Relaxed structures from a DFT study of interstitial H near the interface of amorphous HfO2 on amorphous InGaZnO4

They can include metastable forms and reference structures, such as a clean host or a free molecule. Learned potentials proposed many of the starting structures, and made any amorphous part.

A periodic cell (Ga20HHf40In20O160Zn20, charge -1), relaxed in r2SCAN:
261
Lattice="11 0 0 0 11 0 0 0 26.3517" pbc="T T T"
O 7.858 0.973 0.051
O 5.888 8.555 0.069
In 1.632 9.302 0.197
O 4.306 5.749 0.449
O 5.014 0.178 0.528
O 3.338 8.267 0.675
Ga 0.906 4.301 0.785
In 9.508 2.155 0.859
Zn 5.176 2.058 1.011
O 0.102 7.987 1.047
O 10.502 5.628 1.109
Zn 7.047 7.465 1.316
O 7.617 9.694 1.508
O 7.203 5.392 1.587
In 9.687 9.538 1.829
In 4.825 9.553 1.792
O 0.729 10.304 1.845
In 1.898 1.025 1.922
Zn 7.231 0.552 2.007
O 0.735 2.807 2.026
O 1.876 5.312 2.077
In 3.58 6.633 2.229
O 3.643 2.153 2.273
Ga 8.949 5.501 2.346
O 6.603 2.413 2.353
Ga 0.563 6.73 2.413
O 8.752 7.418 2.371
O 9.202 0.863 2.635
O 9.21 3.656 2.676
Zn 6.15 4.227 2.748
O 5.38 7.702 2.683
O 3.194 10.401 2.867
Zn 2.962 3.778 2.962
O 1.885 7.804 3.1
O 5.866 10.828 3.391
O 4.551 4.89 3.494
Ga 1.572 9.593 3.568
Zn 4.237 0.886 3.728
O 10.465 5.93 3.746
Zn 8.088 2.427 3.8
In 0.11 3.857 3.815
O 10.315 9.304 3.92
O 1.213 0.6 4.099
O 7.688 5.899 4.473
In 9.126 7.599 4.527
In 10.177 0.389 4.572
In 5.815 7.095 4.622
O 2.005 3.972 4.66
Ga 6.833 10.326 4.847
O 3.681 6.837 4.913
O 7.262 8.588 5.015
O 6.809 3.173 5.114
O 8.169 0.618 5.239
O 10.226 2.618 5.212
O 3.739 1.668 5.414
O 2.031 9.406 5.44
In 3.662 4.827 5.568
Ga 7.271 4.764 5.867
In 2.002 0.606 6.087
Zn 5.418 2.124 6.081
Ga 3.002 8.003 6.12
O 5.975 0.05 6.339
O 5.658 5.604 6.286
O 9.893 7.53 6.499
O 10.947 10.743 6.497
Zn 0.388 8.796 6.75
O 4.722 8.46 6.758
Ga 10.638 3.048 6.948
Ga 7.729 0.964 7.072
O 8.323 4.892 7.391
O 1.816 7.412 7.388
O 0.063 4.76 7.458
Ga 4.86 10.131 7.487
O 0.994 1.916 7.629
O 3.292 4.498 7.591
Ga 9.75 6.095 7.59
O 6.446 2.21 7.737
Zn 5.571 6.957 7.699
O 3.127 10.728 7.718
O 9.182 2.164 7.762
Zn 1.74 5.602 8.089
O 8.446 10.601 8.095
In 10.394 0.388 8.438
O 7.202 7.26 8.687
O 0.59 9.53 8.84
In 7.799 3.451 8.917
O 5.728 10.392 9.069
Zn 2.028 2.269 9.173
Ga 4.204 4.529 9.27
O 4.523 6.435 9.256
O 10.249 6.671 9.336
In 7.556 9.181 9.262
Ga 2.366 9.993 9.259
Zn 5.508 1.384 9.447
O 3.935 2.673 9.563
O 6.102 4.465 10.018
O 3.628 8.893 10.002
O 2.403 5.39 10.12
Ga 10.893 8.328 10.072
O 2.159 0.46 10.3
O 7.181 1.957 10.294
O 10.103 0.926 10.41
In 6.332 6.583 10.549
Ga 3.156 7.131 10.537
O 9.009 3.961 10.597
O 9.271 9.03 10.61
Ga 9.627 5.684 10.782
O 1.351 2.756 10.959
O 1.385 7.887 11.078
O 6.487 8.759 11.099
Ga 4.92 9.839 11.082
O 5.066 0.666 11.317
In 8.322 0.643 11.361
Zn 0.653 0.608 11.565
In 3.398 1.836 11.577
O 8.181 6.427 11.627
Zn 6.78 3.344 11.704
Ga 1.707 4.411 11.653
O 10.993 5.209 11.916
O 4.548 6.734 11.883
O 3.499 3.912 12.159
In 9.87 3.232 12.461
In 8.575 8.435 12.554
O 0.283 9.942 12.564
O 4.223 9.406 12.763
O 7.939 2.163 12.894
Ga 4.478 5.217 12.894
Ga 1.052 8.314 12.963
O 8.084 10.496 13.028
O 10.784 1.552 13.197
O 6.206 4.527 13.158
O 2.652 1.011 13.328
O 10.385 7.477 13.381
O 2.005 6.678 13.451
Zn 5.508 8.231 13.455
O 1.175 3.915 13.593
Zn 7.777 5.786 13.735
O 7.209 7.611 13.846
Zn 10.275 10.713 13.949
O 9.39 4.594 14.011
Zn 3.293 10.313 14.142
Hf 0.217 5.715 14.15
Hf 1.442 2.119 14.467
Hf 7.435 0.977 14.625
O 4.267 5.512 14.722
O 1.856 8.852 14.728
O 5.666 2.269 15.07
Hf 2.989 7.128 15.264
O 4.709 8.209 15.3
Hf 5.685 4.244 15.411
O 8.983 10.89 15.388
O 0.685 0.326 15.51
O 8.438 2.364 15.723
O 7.36 5.206 15.716
O 6.097 10.835 15.701
O 2.89 2.624 15.839
O 1.648 5.648 15.838
O 0.097 2.816 15.921
O 10.2 6.004 15.942
O 3.36 10.735 16.041
Hf 9.203 4.26 16.249
Hf 4.533 1.268 16.517
Hf 10.024 1.17 16.568
Hf 5.844 9.041 16.744
Hf 1.325 9.738 16.701
O 7.531 8.069 16.893
O 2.417 7.851 17.127
O 10.824 8.263 17.117
O 5.383 4.308 17.342
Hf 1.776 3.357 17.479
Hf 0.618 6.416 17.47
O 10.893 4.328 17.686
O 10.495 10.604 17.808
O 5.107 7.411 17.901
O 5.872 1.497 18.01
O 8.319 4.623 18.026
Hf 6.744 6.107 18.144
Hf 9.048 8.769 18.1
O 9.357 2.021 18.28
O 3.489 2.292 18.252
O 2.268 10.256 18.332
O 5.106 9.94 18.472
O 7.978 10.418 18.516
O 1.055 1.937 18.603
O 2.126 5.151 18.561
Hf 3.562 8.501 19.01
Hf 5.229 3.233 19.158
O 8.127 7.195 19.169
O 10.591 6.12 19.322
Hf 9.834 3.825 19.365
Hf 9.688 0.459 19.606
Hf 6.316 0.261 19.708
Hf 2.592 0.84 19.655
O 5.89 5.291 19.715
O 1.668 7.775 19.664
O 9.964 8.881 19.962
O 6.875 2.567 20.141
O 4.591 1.295 20.347
Hf 1.393 5.771 20.394
O 0.532 0.158 20.576
O 4.278 7.594 20.647
O 3.034 9.939 20.584
O 9.767 2.196 20.724
O 0.482 4.019 20.72
O 8.744 4.841 20.732
O 4.2 3.842 20.81
O 8.108 0.224 20.856
Hf 9.257 6.805 20.899
Hf 0.804 9.132 21.018
O 2.305 1.98 21.351
O 5.981 9.941 21.356
Hf 4.665 5.743 21.628
O 0.157 7.022 21.749
Hf 7.44 3.619 21.752
O 7.863 7.845 21.847
Hf 0.425 2.198 21.868
O 2.552 5.958 21.992
Hf 4.13 2.33 22.344
O 6.5 5.282 22.337
Hf 4.181 9.252 22.262
Hf 7.906 9.811 22.303
O 2.083 8.716 22.548
O 10.068 9.564 22.507
O 4.073 0.227 22.84
O 6.153 2.406 22.881
O 5.037 7.413 23.123
O 8.705 2.935 23.152
O 4.141 4.283 23.228
O 8.88 5.828 23.239
O 0.672 0.793 23.43
O 0.491 3.36 23.509
Hf 1.508 7.004 23.477
Hf 7.179 6.872 23.678
O 8.533 0.181 23.904
O 7.109 8.947 23.963
O 3.279 2.098 24.305
Hf 9.776 4.337 24.316
Hf 10.415 10.414 24.333
Hf 7.372 1.884 24.506
O 3.854 9.27 24.51
O 6.102 0.294 24.638
O 0.144 5.987 24.578
O 2.92 6.323 24.692
O 0.59 8.606 24.806
Hf 4.107 0.224 24.91
O 5.878 5.857 24.938
Hf 1.224 2.054 25.018
Hf 3.983 4.367 25.205
Hf 4.492 7.43 25.359
O 8.254 3.431 25.58
O 8.062 7.252 25.615
H 9.235 5.418 25.711
O 5.531 3.129 25.789
Hf 10.035 7.124 25.849
Hf 7.343 9.949 25.757
O 10.753 0.863 25.853
O 9.392 9.449 25.884
O 10.78 3.374 25.954
O 2.316 0.382 26.104
O 2.29 3.642 26.068
Zn 6.875 4.69 26.17

A periodic cell (Ga20HHf40In20O160Zn20, charge -1), relaxed in r2SCAN:
261
Lattice="11 0 0 0 11 0 0 0 26.3517" pbc="T T T"
O 7.886 1.039 0.026
O 6.087 8.378 0.066
In 1.741 9.399 0.159
O 4.258 5.912 0.403
O 5.256 0.104 0.472
Ga 0.871 4.332 0.695
O 3.432 8.372 0.69
In 9.571 2.095 0.899
H 5.232 3.872 0.859
O 10.399 5.625 0.95
Zn 5.23 2.084 0.969
O 0.27 7.977 1.079
O 7.638 9.752 1.546
Zn 7.048 7.641 1.646
O 7.247 5.561 1.705
In 4.827 9.62 1.83
O 0.785 10.299 1.835
In 1.907 1.048 1.942
O 0.719 2.82 1.944
In 9.738 9.589 1.867
O 1.854 5.335 1.988
Zn 7.272 0.583 2.062
In 3.605 6.68 2.237
O 3.659 2.141 2.257
Zn 5.976 4.21 2.358
Ga 9.007 5.532 2.353
Ga 0.636 6.747 2.427
O 8.868 7.51 2.372
O 6.627 2.361 2.474
O 9.309 0.769 2.592
O 9.224 3.655 2.665
O 5.374 7.79 2.771
Zn 3.006 3.814 2.879
O 3.205 10.446 2.897
O 1.953 7.799 3.159
O 4.564 4.94 3.448
O 5.856 10.833 3.423
Ga 1.592 9.603 3.585
Zn 4.271 0.949 3.75
O 10.499 5.918 3.675
Zn 8.036 2.579 3.85
In 0.142 3.828 3.776
O 10.42 9.317 3.948
O 1.227 0.65 4.106
O 7.771 5.965 4.543
In 10.195 0.423 4.588
O 2.039 3.998 4.574
In 9.186 7.638 4.555
In 5.848 7.112 4.683
O 3.714 6.833 4.949
Ga 6.849 10.354 4.862
O 7.311 8.622 4.995
O 8.192 0.637 5.235
O 10.243 2.65 5.209
O 6.887 3.17 5.285
O 3.756 1.736 5.434
In 3.696 4.809 5.533
O 2.071 9.438 5.452
Ga 7.32 4.811 5.907
In 2.028 0.635 6.092
Zn 5.421 2.163 6.149
Ga 3.033 8.021 6.125
O 5.688 5.618 6.299
O 5.994 0.081 6.35
O 9.953 7.548 6.51
O 10.975 10.768 6.504
O 4.764 8.486 6.744
Zn 0.432 8.827 6.77
Ga 10.652 3.075 6.95
Ga 7.746 0.997 7.068
O 0.103 4.786 7.438
O 8.361 4.925 7.44
O 1.859 7.444 7.409
Ga 4.885 10.152 7.495
O 1.009 1.942 7.626
O 3.325 4.498 7.564
Ga 9.79 6.116 7.605
Zn 5.58 6.977 7.708
O 3.151 10.748 7.723
O 6.452 2.2 7.798
O 9.198 2.187 7.76
Zn 1.784 5.617 8.068
O 8.459 10.622 8.089
In 10.405 0.41 8.439
O 7.211 7.282 8.689
O 0.606 9.551 8.846
In 7.811 3.461 8.936
O 5.744 10.397 9.083
Zn 2.037 2.28 9.177
O 4.531 6.441 9.246
Ga 4.226 4.531 9.255
O 10.272 6.694 9.344
In 7.572 9.2 9.264
Ga 2.387 10.004 9.259
Zn 5.524 1.388 9.47
O 3.94 2.681 9.57
O 6.111 4.473 10.011
O 3.646 8.902 10.002
O 2.418 5.392 10.1
Ga 10.909 8.349 10.081
O 2.171 0.469 10.303
O 7.201 1.964 10.323
O 10.114 0.935 10.414
In 6.341 6.591 10.544
Ga 3.166 7.136 10.524
O 9.059 3.965 10.58
O 9.283 9.047 10.614
Ga 9.648 5.694 10.779
O 1.341 2.76 10.955
O 1.405 7.897 11.075
O 6.504 8.764 11.103
Ga 4.935 9.839 11.095
O 5.073 0.669 11.328
In 8.342 0.636 11.376
Zn 0.664 0.593 11.565
In 3.4 1.837 11.583
Ga 1.716 4.417 11.63
O 8.191 6.423 11.615
Zn 6.768 3.314 11.724
O 0.021 5.231 11.904
O 4.551 6.739 11.868
O 3.492 3.913 12.159
In 9.899 3.217 12.43
In 8.579 8.431 12.551
O 0.291 9.935 12.565
O 4.238 9.406 12.775
O 7.958 2.153 12.907
Ga 4.469 5.227 12.881
Ga 1.065 8.31 12.961
O 8.085 10.485 13.036
O 6.188 4.516 13.133
O 10.788 1.532 13.19
O 2.656 0.995 13.327
O 2.019 6.677 13.447
O 10.393 7.476 13.362
Zn 5.52 8.24 13.48
O 1.166 3.898 13.579
Zn 7.77 5.768 13.692
O 7.214 7.597 13.836
O 9.397 4.586 13.967
Zn 10.286 10.699 13.961
Hf 0.227 5.71 14.123
Zn 3.292 10.301 14.155
Hf 1.437 2.107 14.454
Hf 7.44 0.959 14.627
O 4.266 5.512 14.711
O 1.855 8.843 14.735
O 5.668 2.25 15.048
Hf 2.988 7.12 15.271
O 4.705 8.206 15.315
Hf 5.674 4.226 15.387
O 8.991 10.877 15.396
O 0.688 0.307 15.518
O 7.35 5.182 15.647
O 8.443 2.346 15.724
O 6.097 10.82 15.71
O 2.889 2.621 15.82
O 1.645 5.632 15.824
O 0.098 2.795 15.906
O 10.196 6.007 15.899
O 3.366 10.717 16.059
Hf 9.188 4.258 16.184
Hf 4.524 1.264 16.5
Hf 10.026 1.158 16.581
Hf 1.304 9.715 16.712
Hf 5.824 9.04 16.773
O 7.504 8.059 16.905
O 2.392 7.835 17.132
O 10.798 8.25 17.113
O 5.379 4.268 17.32
Hf 0.591 6.401 17.44
Hf 1.759 3.349 17.451
O 10.873 4.325 17.641
O 10.47 10.586 17.82
O 8.297 4.617 17.945
O 5.079 7.395 17.907
O 5.831 1.453 18.013
Hf 6.729 6.098 18.148
Hf 9.03 8.751 18.119
O 3.458 2.284 18.242
O 9.324 1.981 18.289
O 2.249 10.233 18.345
O 2.101 5.136 18.54
O 5.099 9.907 18.53
O 1.019 1.93 18.572
O 7.948 10.398 18.551
Hf 3.543 8.486 19.036
Hf 5.198 3.206 19.138
O 8.102 7.18 19.175
Hf 9.806 3.792 19.297
O 10.574 6.118 19.299
Hf 9.645 0.421 19.63
Hf 6.294 0.244 19.745
Hf 2.546 0.83 19.65
O 5.835 5.275 19.692
O 1.659 7.763 19.685
O 9.965 8.887 19.959
O 6.849 2.5 20.094
O 4.543 1.28 20.339
Hf 1.372 5.756 20.365
O 8.627 4.794 20.542
O 0.489 0.154 20.583
O 2.993 9.931 20.622
O 9.677 2.203 20.741
O 0.418 4.017 20.689
O 4.258 7.575 20.671
O 4.144 3.843 20.781
O 8.096 0.161 20.914
Hf 9.242 6.715 20.902
Hf 0.771 9.114 21.04
O 2.241 1.992 21.319
O 5.967 9.917 21.434
Hf 4.649 5.716 21.601
Hf 7.497 3.527 21.7
O 0.152 6.999 21.733
O 7.851 7.817 21.829
Hf 0.359 2.226 21.856
O 2.534 5.903 21.977
Hf 4.082 2.344 22.297
O 6.489 5.192 22.279
Hf 4.157 9.264 22.307
Hf 7.86 9.771 22.391
O 10.076 9.512 22.532
O 2.074 8.669 22.592
O 6.144 2.352 22.744
O 4.075 0.253 22.831
O 8.938 5.677 22.874
O 5.106 7.42 23.124
O 8.668 2.89 23.209
O 4.158 4.272 23.253
O 0.553 0.809 23.417
O 0.341 3.396 23.495
Hf 1.508 6.942 23.451
Hf 7.218 6.721 23.552
O 8.544 0.108 23.965
O 3.041 2.065 24.117
O 7.362 8.709 24.121
Hf 9.635 4.39 24.314
Hf 10.387 10.397 24.336
O 6.179 0.119 24.461
Hf 7.228 1.927 24.517
O 3.927 9.354 24.546
O 0.071 5.996 24.606
O 2.956 6.348 24.641
Hf 4.186 0.411 24.87
O 5.845 5.775 24.904
O 0.611 8.606 24.855
Hf 1.173 2.064 24.976
Hf 4.081 4.374 25.227
O 5.307 2.495 25.328
O 8.472 6.33 25.294
Hf 4.535 7.48 25.341
O 8.087 3.598 25.522
Hf 7.288 9.987 25.785
O 10.809 0.763 25.901
O 10.676 3.358 25.92
Hf 10.172 7.27 25.877
O 9.321 9.241 25.917
O 2.269 3.709 25.968
O 2.423 0.468 26.128
Zn 7.082 5.083 26.219

A periodic cell (Ga20HHf40In20O160Zn20, net moment 1 μB), relaxed in r2SCAN:
261
Lattice="11 0 0 0 11 0 0 0 26.3517" pbc="T T T"
O 7.868 1.022 0.031
O 6.045 8.376 0.098
In 1.724 9.324 0.231
O 5.181 0.075 0.431
O 4.359 5.711 0.623
Ga 0.911 4.358 0.703
O 3.421 8.25 0.684
In 9.522 2.184 0.866
O 10.381 5.626 0.914
Zn 5.261 2.028 0.981
H 5.257 5.561 0.958
O 0.184 8.002 1.089
O 7.625 9.766 1.519
Zn 7.002 7.598 1.645
O 7.124 5.442 1.672
In 4.815 9.584 1.81
In 9.703 9.607 1.849
O 0.739 10.33 1.811
In 1.883 1.063 1.919
O 0.781 2.879 1.978
O 1.854 5.418 1.958
Zn 7.28 0.598 2.059
O 3.678 2.15 2.172
O 6.659 2.429 2.312
Ga 8.955 5.528 2.281
O 8.8 7.467 2.313
Ga 0.579 6.761 2.413
In 3.549 6.695 2.481
O 9.271 0.852 2.61
O 9.217 3.673 2.623
O 5.364 7.787 2.806
O 3.177 10.44 2.829
Zn 2.961 3.775 2.876
Zn 6.219 4.173 2.988
O 1.862 7.85 3.156
O 5.841 10.872 3.369
O 4.511 4.875 3.451
O 10.442 5.936 3.648
Ga 1.548 9.65 3.59
Zn 4.219 0.934 3.713
In 0.107 3.863 3.792
Zn 8.168 2.455 3.854
O 10.36 9.33 3.909
O 1.215 0.642 4.084
O 7.687 6.011 4.502
In 9.164 7.63 4.534
In 10.187 0.407 4.609
O 2.005 4.043 4.555
In 5.831 7.248 4.79
Ga 6.836 10.418 4.824
O 3.674 6.833 4.87
O 6.754 3.319 4.978
O 7.342 8.703 4.965
O 8.157 0.729 5.204
O 10.187 2.654 5.188
O 3.726 1.75 5.375
O 2.067 9.455 5.429
In 3.679 4.792 5.548
Ga 7.278 4.839 5.874
In 2.021 0.64 6.098
Zn 5.409 2.192 6.065
Ga 2.996 8.015 6.082
O 5.963 0.105 6.308
O 5.653 5.649 6.297
O 9.931 7.544 6.488
O 10.964 10.759 6.498
O 4.77 8.462 6.663
Zn 0.407 8.818 6.795
Ga 10.629 3.073 6.943
Ga 7.733 0.995 7.081
O 0.084 4.786 7.415
O 8.344 4.906 7.376
O 1.848 7.433 7.375
Ga 4.879 10.136 7.449
O 0.996 1.942 7.61
O 3.303 4.505 7.575
Ga 9.769 6.113 7.588
O 6.461 2.272 7.68
Zn 5.548 6.971 7.743
O 3.145 10.717 7.701
O 9.189 2.18 7.762
O 8.458 10.601 8.045
Zn 1.757 5.613 8.078
In 10.393 0.407 8.451
O 7.202 7.269 8.685
O 0.597 9.536 8.838
In 7.792 3.483 8.916
O 5.746 10.401 9.026
Zn 2.017 2.273 9.174
Ga 4.201 4.523 9.27
O 4.513 6.439 9.268
O 10.268 6.674 9.334
In 7.569 9.194 9.254
Ga 2.383 9.993 9.251
Zn 5.494 1.379 9.424
O 3.931 2.66 9.55
O 6.092 4.472 10.023
O 3.642 8.893 10.001
O 2.406 5.38 10.113
Ga 10.902 8.332 10.078
O 2.154 0.457 10.291
O 7.164 1.962 10.259
O 10.076 0.933 10.426
Ga 3.155 7.129 10.545
O 9.028 3.962 10.576
In 6.338 6.588 10.554
O 9.277 9.03 10.611
Ga 9.642 5.683 10.779
O 1.336 2.738 10.964
O 1.396 7.885 11.081
O 6.492 8.764 11.096
Ga 4.918 9.826 11.1
In 8.266 0.612 11.336
O 5.077 0.651 11.308
Zn 0.639 0.594 11.556
In 3.399 1.814 11.572
Ga 1.712 4.395 11.64
O 8.189 6.415 11.627
Zn 6.747 3.316 11.695
O 0.005 5.197 11.915
O 4.551 6.732 11.892
O 3.504 3.894 12.14
In 9.856 3.192 12.417
In 8.576 8.421 12.551
O 0.303 9.938 12.573
O 4.224 9.391 12.779
O 7.917 2.136 12.878
Ga 4.473 5.203 12.882
Ga 1.058 8.304 12.964
O 8.104 10.484 13.039
O 10.778 1.54 13.212
O 6.198 4.503 13.155
O 2.663 0.994 13.335
O 10.393 7.464 13.371
O 2.015 6.669 13.453
Zn 5.509 8.208 13.458
O 1.196 3.901 13.595
Zn 7.776 5.767 13.701
O 7.212 7.596 13.848
Zn 10.244 10.697 13.928
O 9.393 4.565 13.984
Hf 0.224 5.695 14.121
Zn 3.279 10.293 14.147
Hf 1.433 2.101 14.449
Hf 7.435 0.947 14.616
O 4.262 5.483 14.717
O 1.853 8.826 14.749
O 5.667 2.232 15.057
Hf 2.993 7.098 15.264
O 4.714 8.18 15.311
Hf 5.688 4.212 15.38
O 8.976 10.857 15.401
O 0.683 0.293 15.525
O 8.445 2.334 15.713
O 7.355 5.186 15.688
O 6.099 10.803 15.713
O 2.888 2.588 15.839
O 1.656 5.618 15.838
O 0.106 2.776 15.931
O 10.207 5.988 15.914
O 3.365 10.696 16.057
Hf 9.2 4.24 16.19
Hf 4.528 1.237 16.499
Hf 10.02 1.131 16.567
Hf 5.843 9.012 16.749
Hf 1.312 9.705 16.696
O 7.52 8.017 16.924
O 2.409 7.818 17.14
O 10.811 8.231 17.131
O 5.391 4.257 17.322
Hf 0.609 6.382 17.444
Hf 1.771 3.326 17.461
O 10.893 4.313 17.656
O 10.479 10.573 17.829
O 5.094 7.375 17.899
O 5.856 1.438 18.019
O 8.319 4.59 17.969
Hf 6.762 6.084 18.117
Hf 9.048 8.723 18.13
O 9.34 1.965 18.293
O 3.478 2.249 18.251
O 2.259 10.222 18.341
O 5.108 9.888 18.511
O 1.036 1.938 18.634
O 2.122 5.113 18.558
O 7.965 10.372 18.556
Hf 3.549 8.465 18.986
Hf 5.226 3.19 19.116
O 8.127 7.15 19.189
Hf 9.829 3.77 19.304
O 10.601 6.09 19.331
Hf 9.664 0.408 19.626
Hf 2.559 0.81 19.646
Hf 6.313 0.216 19.72
O 5.861 5.266 19.688
O 1.675 7.736 19.692
O 9.983 8.856 19.983
O 6.849 2.478 20.136
O 4.563 1.237 20.355
Hf 1.395 5.728 20.375
O 0.504 0.136 20.602
O 8.655 4.769 20.569
O 4.279 7.571 20.646
O 2.991 9.892 20.608
O 4.163 3.806 20.748
O 0.442 3.993 20.722
O 9.692 2.181 20.753
O 8.106 0.144 20.911
Hf 9.271 6.695 20.911
Hf 0.805 9.086 21.033
O 2.275 1.959 21.352
O 5.98 9.898 21.431
Hf 4.689 5.693 21.538
Hf 7.521 3.515 21.707
Hf 0.389 2.188 21.847
O 0.181 6.99 21.77
O 7.88 7.799 21.858
O 2.569 5.906 21.993
Hf 4.183 9.202 22.228
Hf 4.131 2.284 22.263
O 6.507 5.181 22.294
Hf 7.897 9.759 22.382
O 2.092 8.649 22.603
O 10.065 9.526 22.561
O 4.012 0.201 22.823
O 6.156 2.385 22.844
O 8.958 5.664 22.896
O 5.082 7.357 23.101
O 8.702 2.885 23.225
O 4.156 4.253 23.153
O 0.63 0.794 23.444
O 0.414 3.371 23.493
Hf 1.555 6.926 23.458
Hf 7.223 6.71 23.553
O 8.514 0.104 23.983
O 7.239 8.742 24.105
O 3.29 2.134 24.268
Hf 9.741 4.375 24.29
Hf 10.399 10.405 24.356
O 6.119 0.274 24.526
O 3.959 9.256 24.5
Hf 7.307 1.959 24.553
O 0.095 6.008 24.6
O 2.976 6.285 24.767
Hf 4.124 0.245 24.851
O 0.614 8.616 24.872
Hf 1.212 2.051 25.004
O 5.834 5.794 24.955
Hf 4.044 4.266 25.08
O 8.44 6.343 25.298
Hf 4.557 7.455 25.307
O 8.307 3.543 25.597
O 5.587 3.015 25.672
Hf 7.26 10.008 25.774
O 10.769 0.825 25.889
O 10.785 3.365 25.913
Hf 10.142 7.272 25.856
O 9.288 9.246 25.873
O 2.3 3.685 25.988
O 2.373 0.395 26.075
Zn 7.112 4.92 26.165
